Relaxed structures from a DFT study of these cases:
- the sublimation Zn4(dmae)4(Et)4(s) → Zn4(dmae)4(Et)4(g); molecular crystal, 4 formula units per primitive cell, an ordered model of a disordered crystal
- the sublimation 1/4 Zn4(dmae)4(Et)4(s) → ZnC6H15NO(g); molecular crystal, 4 formula units per primitive cell, an ordered model of a disordered crystal
- solid Zn4(dmae)4(Et)4; molecular crystal, 4 formula units per primitive cell, an ordered model of a disordered crystal
- gaseous Zn4(dmae)4(Et)4; 4 formula units per primitive cell, an ordered model of a disordered crystal
- gaseous ZnC6H15NO, the monomer of Zn4(dmae)4(Et)4; 4 formula units per primitive cell, an ordered model of a disordered crystal

They can include metastable forms, forms that only their symmetry keeps from distorting, and reference structures, such as a clean host or a free molecule. Many lattices were held, and may come from another functional.

The crystal (ZnC6H15NO), relaxed in rev-vdW-DF2 with the lattice free:
{"group": "P2_1/c", "cell": {"a": 20.797, "b": 10.77, "c": 16.387, "beta": 111.95}, "sites": [["C", "4e", 0.0042, 0.1835, 0.683], ["C", "4e", 0.0678, 0.701, 0.0862], ["C", "4e", 0.0813, 0.1545, 0.2672], ["C", "4e", 0.0912, 0.0667, 0.9232], ["C", "4e", 0.0969, 0.2405, 0.1396], ["C", "4e", 0.1105, 0.1393, 0.5991], ["C", "4e", 0.1183, 0.5137, 0.3655], ["C", "4e", 0.1547, 0.7494, 0.2296], ["C", "4e", 0.1616, 0.66, 0.5971], ["C", "4e", 0.1688, 0.5647, 0.9451], ["C", "4e", 0.2321, 0.5538, 0.0314], ["C", "4e", 0.2322, 0.7391, 0.2848], ["C", "4e", 0.2628, 0.2196, 0.9246], ["C", "4e", 0.2662, 0.1301, 0.1685], ["C", "4e", 0.3263, 0.0626, 0.1547], ["C", "4e", 0.3368, 0.0452, 0.4022], ["C", "4e", 0.3408, 0.2435, 0.957], ["C", "4e", 0.3911, 0.5944, 0.4717], ["C", "4e", 0.3915, 0.7336, 0.492], ["C", "4e", 0.3974, 0.0892, 0.7311], ["C", "4e", 0.3991, 0.7412, 0.7439], ["C", "4e", 0.4042, 0.5434, 0.2022], ["C", "4e", 0.4327, 0.1787, 0.414], ["C", "4e", 0.491, 0.6268, 0.3362], ["H", "4e", 0.0013, 0.096, 0.6472], ["H", "4e", 0.0103, 0.664, 0.7602], ["H", "4e", 0.0332, 0.7209, 0.5871], ["H", "4e", 0.0338, 0.75, 0.3608], ["H", "4e", 0.0485, 0.0774, 0.2284], ["H", "4e", 0.0507, 0.1319, 0.8832], ["H", "4e", 0.0539, 0.6181, 0.1152], ["H", "4e", 0.058, 0.182, 0.0888], ["H", "4e", 0.06, 0.6809, 0.0173], ["H", "4e", 0.0606, 0.094, 0.5584], ["H", "4e", 0.0656, 0.1754, 0.3229], ["H", "4e", 0.0678, 0.0119, 0.9624], ["H", "4e", 0.0769, 0.5776, 0.3257], ["H", "4e", 0.1274, 0.0016, 0.4421], ["H", "4e", 0.1274, 0.6751, 0.2498], ["H", "4e", 0.1327, 0.1236, 0.9703], ["H", "4e", 0.133, 0.5759, 0.6033], ["H", "4e", 0.1342, 0.6595, 0.741], ["H", "4e", 0.1359, 0.1246, 0.2933], ["H", "4e", 0.1366, 0.1642, 0.5533], ["H", "4e", 0.1457, 0.1878, 0.1665], ["H", "4e", 0.1458, 0.6585, 0.9368], ["H", "4e", 0.1509, 0.6766, 0.5271], ["H", "4e", 0.1612, 0.5736, 0.4074], ["H", "4e", 0.1812, 0.5477, 0.8859], ["H", "4e", 0.2175, 0.6426, 0.6306], ["H", "4e", 0.2326, 0.0609, 0.1831], ["H", "4e", 0.233, 0.1747, 0.1061], ["H", "4e", 0.2356, 0.1972, 0.4362], ["H", "4e", 0.2385, 0.7372, 0.355], ["H", "4e", 0.2542, 0.1437, 0.9651], ["H", "4e", 0.2571, 0.0378, 0.5348], ["H", "4e", 0.2599, 0.6766, 0.7757], ["H", "4e", 0.2712, 0.6233, 0.031], ["H", "4e", 0.2807, 0.0408, 0.3866], ["H", "4e", 0.3088, 0.5132, 0.6054], ["H", "4e", 0.3384, 0.73, 0.9744], ["H", "4e", 0.3439, 0.7382, 0.7011], ["H", "4e", 0.3489, 0.5126, 0.8544], ["H", "4e", 0.3545, 0.5703, 0.1507], ["H", "4e", 0.3572, 0.1266, 0.1314], ["H", "4e", 0.36, 0.2172, 0.5247], ["H", "4e", 0.3628, 0.0205, 0.216], ["H", "4e", 0.364, 0.0066, 0.4691], ["H", "4e", 0.3643, 0.5434, 0.5082], ["H", "4e", 0.3675, 0.1546, 0.9587], ["H", "4e", 0.3805, 0.1491, 0.6716], ["H", "4e", 0.4078, 0.6792, 0.8005], ["H", "4e", 0.4157, 0.7106, 0.9547], ["H", "4e", 0.4198, 0.744, 0.0624], ["H", "4e", 0.4304, 0.7066, 0.7066], ["H", "4e", 0.4442, 0.1217, 0.3652], ["H", "4e", 0.4449, 0.5585, 0.4965], ["H", "4e", 0.4451, 0.549, 0.1738], ["H", "4e", 0.4481, 0.2248, 0.909], ["H", "4e", 0.4491, 0.1248, 0.7754], ["H", "4e", 0.4639, 0.1427, 0.4807], ["H", "4e", 0.4741, 0.1578, 0.197], ["H", "4e", 0.4945, 0.0318, 0.1391], ["H", "4e", 0.4986, 0.6875, 0.3931], ["N", "4e", 0.0749, 0.2336, 0.7137], ["N", "4e", 0.1409, 0.7311, 0.1354], ["N", "4e", 0.3583, 0.1738, 0.3965], ["N", "4e", 0.4182, 0.6315, 0.2758], ["O", "4e", 0.1521, 0.058, 0.6656], ["O", "4e", 0.2366, 0.187, 0.8343], ["O", "4e", 0.2599, 0.6302, 0.2619], ["O", "4e", 0.3491, 0.094, 0.773], ["Zn", "4e", 0.1507, 0.0842, 0.7857], ["Zn", "4e", 0.2101, 0.5724, 0.1384], ["Zn", "4e", 0.2921, 0.2466, 0.7653], ["Zn", "4e", 0.3492, 0.5574, 0.3439]]}

A free molecule (24 C, 60 H, 4 N, 4 O and 4 Zn atoms), relaxed in rev-vdW-DF2:
96
pbc="F F F"
H 4.3 -0.872 2.037
H 4.245 -2.138 3.277
H 3.828 -0.468 3.693
H -4.966 0.645 1.855
H -5.355 2.007 0.793
H -3.945 2.089 1.865
H 0.177 4.416 -2.998
H -1.349 5.078 -2.393
H -1.307 3.46 -3.118
H 0.951 -4.678 -0.784
H 2.459 -4.947 -1.677
H 0.96 -4.592 -2.551
H -1.251 1.874 3.403
H -1.558 2.569 1.794
H 0.067 -3.338 1.048
H -1.63 -3.687 0.64
H 3.47 -0.4 -0.204
H 3.856 1.335 -0.109
H -0.975 0.479 -3.935
H -1.979 1.169 -2.638
H 2.262 1.09 4.754
H 0.491 1.195 4.599
H 1.436 2.668 4.999
H 2.974 2.763 1.609
H 3.691 1.984 3.05
H 2.957 3.617 3.192
H -2.826 -1.737 4.585
H -3.576 -0.343 3.736
H -1.802 -0.397 3.958
H -3.64 -2.881 1.127
H -4.616 -1.767 2.115
H -3.927 -3.251 2.859
H 4.102 3.065 -2.818
H 3.34 3.199 -1.198
H 2.551 3.949 -2.607
H 2.921 1.636 -4.562
H 1.439 2.6 -4.246
H 1.399 0.823 -4.054
H -0.197 -3.273 -4.261
H -0.191 -1.512 -4.527
H -1.611 -2.483 -5.041
H -3.053 -3.517 -3.215
H -2.571 -3.189 -1.513
H -1.554 -4.242 -2.541
H 0.751 3.084 1.414
H 0.324 3.722 3.036
H -1.452 -3.409 3.073
H -0.514 -1.893 2.868
H 4.106 0.604 -2.44
H 2.511 -0.218 -2.391
H -2.748 -0.973 -1.891
H -2.978 -0.917 -3.67
H 1.73 -1.882 3.448
H 2.196 -2.314 1.807
H -3.254 1.596 -0.553
H -4.256 0.149 -0.535
H 0.078 4.266 -0.462
H -1.413 3.336 -0.561
H 2.448 -2.534 -2.451
H 2.471 -2.618 -0.693
O -0.595 0.718 1.795
O 1.828 0.864 0.041
O -0.977 -1.763 0.162
O -0.256 0.182 -1.998
C 3.726 -1.235 2.906
C -4.516 1.415 1.205
C -0.751 4.151 -2.461
C 1.541 -4.331 -1.649
C -0.823 1.984 2.381
C -0.946 -2.891 1.014
C 3.11 0.605 -0.498
C -1.341 0.302 -2.898
C 1.434 1.726 4.411
C 2.874 2.628 2.695
C -2.697 -1.003 3.761
C -3.746 -2.437 2.126
C 3.136 3.082 -2.272
C 2.017 1.722 -3.924
C -0.825 -2.37 -4.265
C -2.194 -3.347 -2.533
C 0.471 2.795 2.439
C -1.326 -2.502 2.442
C 3.075 0.654 -2.025
C -2.22 -0.947 -2.856
C 2.253 -1.5 2.552
C -3.632 0.796 0.109
C -0.46 3.528 -1.086
C 1.839 -2.824 -1.576
N 1.584 1.99 2.976
N -2.543 -1.669 2.464
N 2.367 1.855 -2.506
N -1.408 -2.176 -2.934
Zn 1.299 0.073 1.821
Zn -2.079 -0.22 0.799
Zn 0.556 1.83 -1.162
Zn 0.225 -1.683 -1.458

A free molecule (24 C, 60 H, 4 N, 4 O and 4 Zn atoms), relaxed in rev-vdW-DF2:
96
pbc="F F F"
H -2.145 0.744 -4.281
H -3.898 0.975 -4.145
H -3.221 -0.659 -4.216
H -0.181 -3.871 2.904
H -1.015 -3.076 4.247
H 0.66 -3.612 4.444
H 5.094 -1.448 -0.636
H 5.022 -2.813 0.49
H 4.567 -1.187 1.033
H -2.311 4.222 0.331
H -1.756 5.433 -0.84
H -0.888 5.211 0.687
H -1.515 -3.796 0.085
H 0.177 -3.46 0.519
H -2.904 1.87 0.531
H -2.794 1.87 2.307
H -0.095 1.478 -3.175
H 0.915 0.246 -3.969
H 3.375 1.667 1.561
H 2.791 0.079 2.113
H -2.272 -4.499 -2.963
H -3.057 -2.924 -3.327
H -2.875 -3.452 -1.636
H 0.446 -2.095 -3.804
H -1.168 -2.143 -4.573
H -0.267 -3.672 -4.298
H -3.117 -3.05 2.817
H -3.339 -2.616 1.096
H -4.654 -2.291 2.28
H -2.644 0.378 3.946
H -2.723 -1.332 4.437
H -4.231 -0.458 3.999
H 4.117 0.651 -4.098
H 2.933 -0.644 -3.719
H 4.499 -0.608 -2.873
H 4.933 1.028 -1.178
H 3.672 2.222 -0.751
H 4.58 2.388 -2.296
H 2.401 4.342 3.087
H 1.302 4.898 1.778
H 2.606 3.744 1.407
H 0.33 3.589 4.361
H -0.801 2.486 3.5
H -0.647 4.191 2.98
H 0.797 -2.907 -1.729
H -0.081 -4.471 -1.789
H -4.522 0.262 1.634
H -3.424 -0.465 0.415
H 2.279 2.253 -3.591
H 1.727 2.351 -1.886
H 0.875 1.004 3.215
H 2.305 1.944 3.754
H -3.87 -0.063 -1.832
H -2.827 1.353 -1.887
H 1.441 -1.889 2.768
H 0.576 -1.104 4.084
H 3.029 -2.866 -1.073
H 2.501 -2.633 0.59
H 0.367 4.107 -1.228
H -1.047 3.13 -1.609
O -0.97 -1.781 0.051
O 0.499 -0.106 -1.954
O -1.223 0.915 1.317
O 1.671 0.955 0.587
C -3.055 0.349 -3.798
C -0.044 -3.15 3.728
C 4.499 -1.888 0.183
C -1.409 4.668 -0.12
C -0.645 -3.143 -0.152
C -2.594 1.256 1.399
C 0.762 0.795 -3.012
C 2.454 1.073 1.759
C -2.395 -3.449 -2.625
C -0.49 -2.666 -3.884
C -3.555 -2.311 2.13
C -3.154 -0.578 3.763
C 3.697 0.018 -3.289
C 4.133 1.667 -1.58
C 1.866 4.037 2.164
C -0.099 3.322 3.373
C -0.186 -3.382 -1.59
C -3.464 0 1.412
C 1.985 1.655 -2.7
C 1.647 1.716 2.886
C -2.928 0.32 -2.266
C 0.439 -1.781 3.221
C 3.043 -2.141 -0.239
C -0.507 3.607 -0.771
N -1.106 -2.753 -2.557
N -2.952 -0.996 2.371
N 3.111 0.832 -2.219
N 0.944 2.926 2.421
Zn -1.388 -0.731 -1.599
Zn -0.752 -0.947 1.876
Zn 2.046 -0.507 -0.75
Zn 0.095 2.183 0.467

A free molecule (6 C, 15 H, 1 N, 1 O and 1 Zn atoms), relaxed in rev-vdW-DF2:
24
pbc="F F F"
H -1.629 2.433 0.473
H -2.072 2.833 2.141
H -2.059 1.143 1.61
H 2.121 -2.301 0.075
H 3.242 -1.468 -1.022
H 0.015 1.717 3.006
H 0.447 2.964 1.845
H -1.552 -1.346 0.567
H 0.018 -2.186 0.702
H -1.027 -2.478 -0.723
H -0.501 0.968 -2.025
H -1.857 0.422 -0.999
H -1.324 -0.584 -2.385
H 1.491 -0.164 -2.04
H 0.963 -1.878 -2.064
O 2.499 -0.3 0.512
Zn 1.002 0.683 0.952
C -1.525 2.103 1.518
C 2.318 -1.326 -0.426
C -0.054 1.985 1.938
C -0.683 -1.712 0.001
C -0.981 0.089 -1.572
C 1.181 -1.011 -1.405
N -0.033 -0.585 -0.679

A free molecule (6 C, 15 H, 1 N, 1 O and 1 Zn atoms), relaxed in rev-vdW-DF2:
24
pbc="F F F"
H 2.434 2.814 -1.728
H 0.814 2.961 -1.021
H 1.275 1.485 -1.885
H -2.183 -0.253 2.13
H -1.391 -1.538 3.066
H 2.56 2.446 0.774
H 3.012 0.978 -0.084
H -2.079 0.656 0.132
H -2.415 -0.59 -1.112
H -1.246 0.731 -1.446
H 0.996 -2.053 -0.794
H 0.501 -0.808 -1.975
H -0.554 -2.227 -1.68
H -0.14 -2.335 1.166
H -1.859 -2.217 0.665
O -0.162 0.04 2.544
Zn 0.83 0.645 1.115
C 1.645 2.258 -1.191
C -1.229 -0.818 2.238
C 2.163 1.652 0.122
C -1.627 0.054 -0.669
C 0.137 -1.501 -1.203
C -0.964 -1.63 0.965
N -0.52 -0.748 -0.132
